Relaxed surfaces of MgMn2S4 (I41/amd)

Miller indices refer to the conventional cell with roughly a = 7.2 Å, c = 10.7 Å. A slab's termination, or an adsorbate's site, needn't be the most stable one. Unless it was free, the lattice is the bulk crystal's, which may come from another functional.

A (001) slab (8 Mg, 16 Mn and 32 S atoms), relaxed in r2SCAN with the first 26 atoms held:
56
Lattice="6.9272 0 0 0.2261 13.8526 0 0 0 25.7518" pbc="T T F"
S 5.209 1.596 11.306
S 5.295 5.33 11.306
S 5.322 8.522 11.306
S 5.408 12.257 11.306
Mn 0 0 11.447
Mn 3.464 0 11.447
Mn 0.113 6.926 11.447
Mn 3.577 6.926 11.447
S 1.745 1.596 11.588
S 1.832 5.33 11.588
S 1.858 8.522 11.588
S 1.945 12.257 11.588
Mg 5.252 3.463 12.876
Mg 5.365 10.389 12.876
S 0.136 0.013 14.164
S 0.249 6.939 14.164
S 3.441 6.913 14.164
S 3.554 13.84 14.164
Mn 1.76 1.732 14.305
Mn 1.817 5.195 14.305
Mn 1.873 8.658 14.305
Mn 1.93 12.121 14.305
S 0.192 3.476 14.446
S 3.384 3.45 14.446
S 0.305 10.402 14.446
S 3.497 10.377 14.446
Mg 1.946 12.464 8.124
S 6.781 3.532 8.393
S 3.705 3.576 8.393
S 3.73 10.613 8.383
S 7.024 10.594 8.385
S 3.59 0.1 8.65
S 6.769 0.071 8.633
S 3.769 7.041 8.682
S 6.854 6.992 8.701
Mn 5.217 1.894 8.77
Mn 5.27 5.292 8.789
Mn 5.352 8.7 8.788
Mn 5.388 12.237 8.806
Mg 1.78 3.481 9.898
Mg 1.913 10.242 10.008
Mg 5.304 13.851 15.716
Mg 5.301 6.924 15.875
Mn 0.158 3.456 16.949
Mn 3.603 3.441 16.986
Mn 0.281 10.373 16.958
Mn 3.74 10.414 16.979
S 1.849 1.844 17.116
S 1.902 4.993 17.059
S 2.016 8.847 17.053
S 1.986 11.981 17.117
S 5.33 4.959 17.334
S 5.441 8.881 17.339
S 5.43 1.789 17.363
S 5.579 12.06 17.368
Mg 0.32 0.01 17.664

A (001) slab (4 Mg, 8 Mn and 16 S atoms, net moment 1.3 μB), relaxed in r2SCAN with the first 14 atoms held:
28
Lattice="6.9272 0 0 -0.1131 6.9263 0 0 0 24.464" pbc="T T F"
Mg 3.435 1.732 10.018
S 1.511 5.208 11.306
S 5.246 5.182 11.306
Mn 0 0 11.447
Mn -0.057 3.463 11.447
S 1.568 1.745 11.588
S 5.303 1.719 11.588
Mg 3.379 5.195 12.876
S 6.912 0.136 14.164
S -0.041 3.328 14.164
Mn 1.704 1.732 14.305
Mn 5.167 1.732 14.305
S 3.448 0.136 14.446
S 3.422 3.328 14.446
Mg 1.253 1.735 8.081
S 3.06 3.513 8.339
S 3.023 6.868 8.344
S 6.688 3.567 8.62
S 6.67 6.769 8.576
Mn 1.431 5.177 8.783
Mn 4.829 5.194 8.816
Mg -0.066 5.191 15.895
S 5.112 1.756 16.725
S 1.878 1.695 16.934
Mn 3.442 3.433 16.908
Mn 3.375 6.921 16.901
S 1.903 5.158 17.301
S 4.921 5.207 17.324

A (103) slab (8 Mg, 16 Mn and 32 S atoms, net moment 1 μB), relaxed in r2SCAN with the first 22 atoms held:
56
Lattice="6.9272 0 0 -3.294 11.858 0 0 0 27.6872" pbc="T T F"
Mn -0.057 2.476 11.463
Mn 3.407 2.476 11.463
Mn -1.704 8.405 11.463
Mg 1.788 10.611 11.881
S 1.662 1.01 12.109
S 5.126 1.146 12.356
S -0.136 6.945 12.428
S 3.599 6.967 12.415
Mn 5.167 5.371 13.133
S -0.192 3.774 13.85
S 3.543 3.797 13.837
S -1.719 9.596 13.909
S 1.745 9.732 14.156
Mg 1.619 0.131 14.385
Mn 5.111 2.337 14.802
Mn 0 8.266 14.802
Mn 3.464 8.266 14.802
Mg 1.675 4.543 15.219
S -1.745 6.799 15.448
S 1.719 6.935 15.695
S 3.486 0.899 15.754
S 6.678 0.876 15.767
S 0.079 3.598 7.028
S 1.699 9.647 7.052
S -1.778 9.923 7.442
Mg 1.703 11.811 7.971
Mn 1.394 2.478 8.349
Mn -0.052 8.621 8.278
Mn 3.417 8.553 8.253
S 1.605 6.995 8.707
Mg -0.438 5.065 8.831
S 3.204 1.145 8.983
S -1.75 7.161 8.973
S -0.084 0.951 9.142
Mn -1.663 11.32 9.638
S 1.608 3.856 10.464
S -0.061 9.848 10.504
S 3.617 9.823 10.497
S 5.204 3.953 10.752
Mg 1.769 6.279 11.021
Mn 1.733 11.188 16.568
S 5.076 3.517 17.149
S 0.148 9.554 17.247
S 3.314 9.592 17.228
S 1.55 3.572 17.45
Mg -1.636 5.937 17.787
Mn -0.203 2.049 17.979
Mn 1.767 7.993 18.016
Mg -1.713 10.734 18.145
Mn 3.395 2.268 18.247
S 5.016 0.763 18.842
S 1.557 1.004 19.147
Mn 2.131 5.131 19.097
S 0.317 6.558 19.123
S 3.489 6.928 19.151
S 3.544 3.666 20.019

A (103) slab (16 Mg, 32 Mn and 64 S atoms), relaxed in r2SCAN:
112
Lattice="12.307 0 0 3.7082 13.349 0 0 0 27.6747" pbc="T T F"
S 4.807 2.339 7.782
S 5.704 5.528 7.756
S 5.604 9.095 7.842
S 6.589 12.737 7.821
Mn 6.75 3.519 8.041
S 11.158 2.152 8.067
S 12.126 5.573 8.107
S 13.058 8.946 8.069
Mg 1.208 1.261 8.376
Mg 3.202 8.399 8.377
S 14.169 12.144 8.623
Mn 4.077 4.267 8.878
Mn 10.431 4.284 8.934
Mn 11.297 7.621 8.928
Mg 4.867 0.244 9.032
Mg 6.856 7.287 8.988
Mn 9.467 0.841 9.091
Mn 12.19 10.888 9.074
Mn 5.515 11.086 9.065
S 10.214 9.681 9.305
S 11.121 12.992 9.305
S 9.336 6.369 9.373
S 8.501 2.982 9.478
S 3.055 6.246 9.639
S 2.181 3.154 9.673
S 3.769 9.964 10.158
S 4.631 12.981 10.167
Mn 13.372 5.168 10.286
Mn 15.063 11.898 10.825
S 5.17 3.968 11.212
S 11.459 4.111 11.225
S 12.332 7.125 11.201
S 6.968 10.728 11.245
S 6.226 7.35 11.42
S 10.259 0.546 11.48
S 4.274 0.604 11.491
S 13.078 10.819 11.459
Mg 9.33 10.001 11.557
Mg 7.461 3.312 11.708
Mn 3.333 2.712 12.043
Mn 4.359 6.044 12.025
Mn 10.493 6.053 12.157
Mn 5.262 9.401 12.154
Mn 6.115 12.756 12.229
Mn 12.161 12.762 12.414
Mg 13.555 8.707 12.555
Mg 11.599 2.179 12.71
S 2.479 4.801 12.712
S 4.157 11.501 12.861
S 3.549 8.044 12.992
S 9.556 8.03 13.036
S 1.605 1.494 13.085
S 8.645 4.944 13.071
S 7.469 1.373 13.203
S 10.307 11.6 13.195
Mn 7.614 6.936 13.776
Mn 5.532 0.255 13.898
S 5.677 5.819 14.472
S 6.547 8.94 14.48
S 4.501 2.247 14.604
S 11.541 5.697 14.59
S 7.298 12.51 14.639
S 13.306 12.496 14.683
S 12.697 9.039 14.814
S 10.667 2.39 14.962
Mg 1.547 5.012 14.965
Mg 3.3 11.833 15.12
Mn 4.693 7.779 15.26
Mn 10.74 7.784 15.445
Mn 2.653 1.138 15.518
Mn 11.593 11.139 15.52
Mn 8.787 1.148 15.649
Mn 9.813 4.48 15.631
Mg 5.685 3.88 15.967
Mg 7.524 10.539 16.118
S 2.887 6.645 16.194
S 8.872 6.587 16.183
S 3.776 9.721 16.216
S 10.628 13.19 16.255
S 9.887 9.812 16.43
S 0.814 0.066 16.473
S 1.687 3.08 16.45
S 7.977 3.223 16.462
Mn 14.099 8.642 16.85
Mn 12.082 2.024 17.388
S 12.223 7.559 17.508
S 13.086 10.576 17.516
S 10.091 0.945 18.036
S 10.965 4.037 18.002
S 4.645 4.209 18.196
S 3.81 0.822 18.301
S 5.733 7.549 18.37
S 6.641 10.859 18.37
Mn 3.679 6.35 18.584
Mg 8.279 6.947 18.642
Mn 11.339 9.454 18.609
Mn 4.665 9.652 18.6
Mn 2.715 2.907 18.741
Mn 5.558 12.919 18.747
Mg 9.999 13.254 18.687
Mn 9.069 2.924 18.796
S 2.686 8.396 19.052
Mg 11.938 5.93 19.299
Mg 13.652 12.141 19.297
S 1.02 1.618 19.568
Mn 6.396 3.672 19.634
S 1.988 5.04 19.608
S 3.797 11.594 19.606
S 11.25 11.445 19.833
S 7.442 1.664 19.918
S 8.339 4.852 19.893
S 10.265 7.804 19.854
